Relaxed structures: I41md NbP(103) on R-3m Sb(0001)

5 cells of NbP(103) on 8 of Sb(0001), with [35-1] along [41-50]; the film is strained by +3.9% and −1.1% in the plane and −1.1% along its normal. The learned potential PET-MAD placed the film on the substrate, for up to three pairs of terminations. DFT then relaxed up to 6 Å on each side of the interface, with the rest of the substrate held and the rest of the film rigid, and the same atoms of each slab alone.

The strained slab of I41md NbP(103) alone (50 Nb and 50 P atoms), relaxed in r2SCAN+rVV10:
100
Lattice="-2.1648 11.2488 0 -10.8241 -3.7496 0 0 0 24" pbc="T T F"
P -5.281 0.048 6.608
P -3.549 3.047 6.608
P -10.909 5.297 6.608
P -1.817 6.047 6.608
P -9.178 8.297 6.608
P -9.923 -1.272 7.147
P -8.191 1.728 7.147
P -6.459 4.727 7.147
P -4.727 7.727 7.147
P -2.995 10.727 7.147
Nb -3.005 0.734 7.316
Nb -10.366 2.983 7.316
Nb -1.273 3.733 7.316
Nb -8.634 5.983 7.316
Nb -6.902 8.983 7.316
Nb -7.505 -0.668 7.743
Nb -5.773 2.332 7.743
Nb -4.041 5.331 7.743
Nb -11.401 7.581 7.743
Nb -2.309 8.331 7.743
P -3.512 -0.973 9.092
P -10.872 1.276 9.092
P -1.78 2.026 9.092
P -9.141 4.276 9.092
P -7.409 7.276 9.092
P -8.024 -2.368 9.611
P -6.292 0.632 9.611
P -4.56 3.631 9.611
P -11.921 5.881 9.611
P -2.829 6.631 9.611
Nb -10.194 -1.115 9.666
Nb -1.101 -0.365 9.666
Nb -8.462 1.884 9.665
Nb -6.73 4.884 9.666
Nb -4.998 7.884 9.665
Nb -5.616 -1.759 10.263
Nb -3.884 1.241 10.263
Nb -11.244 3.491 10.263
Nb -2.152 4.24 10.263
Nb -9.512 6.49 10.263
P -10.715 -2.814 11.513
P -8.983 0.186 11.513
P -7.252 3.186 11.513
P -5.52 6.185 11.513
P -3.788 9.185 11.513
Nb -8.328 -2.193 12.133
P -4.408 -0.458 12.111
Nb -6.596 0.807 12.133
P -11.768 1.792 12.111
P -2.676 2.542 12.111
Nb -4.864 3.807 12.133
P -10.036 4.792 12.111
Nb -12.224 6.056 12.133
Nb -3.132 6.806 12.133
P -8.304 7.791 12.111
Nb -11.089 -0.597 12.739
Nb -1.997 0.153 12.739
Nb -9.357 2.403 12.739
Nb -7.625 5.402 12.739
Nb -5.894 8.402 12.739
P -7.142 -0.879 13.986
P -5.41 2.121 13.986
P -3.678 5.121 13.986
P -11.039 7.37 13.986
P -1.946 8.12 13.986
Nb -4.728 -0.272 14.638
P -9.877 0.7 14.551
P -0.785 1.45 14.551
Nb -2.996 2.728 14.638
P -8.146 3.7 14.551
Nb -10.357 4.978 14.638
Nb -1.264 5.728 14.638
P -6.414 6.699 14.551
Nb -8.625 7.977 14.638
P -4.682 9.699 14.551
Nb -9.206 -1.683 15.295
Nb -7.474 1.316 15.295
Nb -5.743 4.316 15.295
Nb -4.011 7.315 15.295
Nb -2.279 10.315 15.295
P -3.44 0.985 16.568
P -10.8 3.235 16.568
P -1.708 3.985 16.568
P -9.069 6.235 16.568
P -7.337 9.234 16.568
Nb -10.209 0.894 16.906
Nb -1.117 1.644 16.906
Nb -8.477 3.893 16.906
Nb -6.745 6.893 16.906
Nb -5.013 9.893 16.906
P -9.87 -3.3 17.345
P -8.139 -0.3 17.345
Nb -5.678 0.279 17.298
P -6.407 2.699 17.345
Nb -3.946 3.279 17.298
Nb -11.306 5.529 17.298
P -4.675 5.699 17.345
Nb -2.214 6.278 17.298
Nb -9.575 8.528 17.298
P -2.943 8.699 17.345
